Relaxed crystal structures

YGeTe (P4/nmm), relaxed in r2SCAN:
{"group": "P4/nmm", "origin": 2, "cell": {"a": 4.019, "c": 9.491}, "sites": [["Y", "2c", 0.25, 0.25, 0.2586], ["Ge", "2a", 0.75, 0.25, 0], ["Te", "2c", 0.25, 0.25, 0.6249]]}
